Relaxed surfaces of CoIn3 (P42/mnm)

Miller indices refer to the conventional cell with roughly a = 6.8 Å, c = 7.1 Å. A slab's termination, or an adsorbate's site, needn't be the most stable one. Unless it was free, the lattice is the bulk crystal's, which may come from another functional.

A (111) slab with CO added as an adsorbate (CCo8In24O), relaxed in RPBE with the first 19 atoms held:
34
Lattice="9.8476 0 0 4.9238 8.7527 0 0 0 22.8991" pbc="T T F"
In 9.848 0.08 5.787
In 3.193 1.722 6.039
In 6.655 1.722 6.039
In 8.275 7.387 7.145
In 11.421 7.387 7.145
Co 9.848 5.248 7.51
In 9.848 2.582 7.748
In 2.561 4.469 7.731
In 7.287 4.469 7.731
Co 1.449 0.197 8.198
Co 8.399 0.197 8.198
In 4.924 6.634 8.305
Co 4.924 4.058 8.957
In 3.405 1.761 9.212
In 6.443 1.761 9.212
In 9.848 5.607 9.991
In 7.386 7.589 10.2
In 12.31 7.589 10.2
In 9.848 0.819 10.408
In 3.344 4.598 11.178
In 6.504 4.598 11.178
Co 4.924 2.326 11.328
In 9.848 8.533 12.027
Co 8.412 6.207 12.155
Co 11.283 6.207 12.155
In 2.554 1.876 12.49
In 7.294 1.876 12.49
In 9.848 3.872 12.607
Co 9.848 1.165 13.066
In 6.513 7.615 13.269
In 13.182 7.615 13.27
In 9.847 6.501 14.534
C 9.848 1.419 14.796
O 9.85 1.599 15.953

A (111) slab with CO added as an adsorbate (CCo8In24O), relaxed in RPBE with the first 17 atoms held:
34
Lattice="9.8476 0 0 4.9238 8.7527 0 0 0 22.8991" pbc="T T F"
In 9.848 6.504 5.983
In 6.538 7.764 7.131
In 13.158 7.764 7.131
Co 9.848 1.151 7.506
In 9.848 3.845 7.73
In 2.556 1.973 7.807
In 7.292 1.973 7.807
Co 8.393 6.239 8.242
Co 11.302 6.239 8.242
In 9.848 8.576 8.388
Co 4.924 2.367 8.957
In 3.405 4.665 9.212
In 6.443 4.665 9.212
In 9.848 0.819 9.991
In 7.386 7.589 10.2
In 12.31 7.589 10.2
In 9.848 5.607 10.408
In 3.332 1.816 11.066
In 6.496 1.815 11.054
Co 4.925 4.084 11.389
In 4.923 6.684 12.084
Co 1.446 0.235 12.159
Co 8.409 0.246 12.2
In 9.898 2.564 12.61
In 2.576 4.511 12.608
In 7.281 4.542 12.587
Co 9.846 5.248 13.072
In 11.419 7.46 13.22
In 8.321 7.576 13.24
In 6.945 1.671 14.194
In 3.703 2.003 14.329
In 0.256 0.08 14.716
C 9.808 5.007 14.802
O 9.787 4.837 15.961
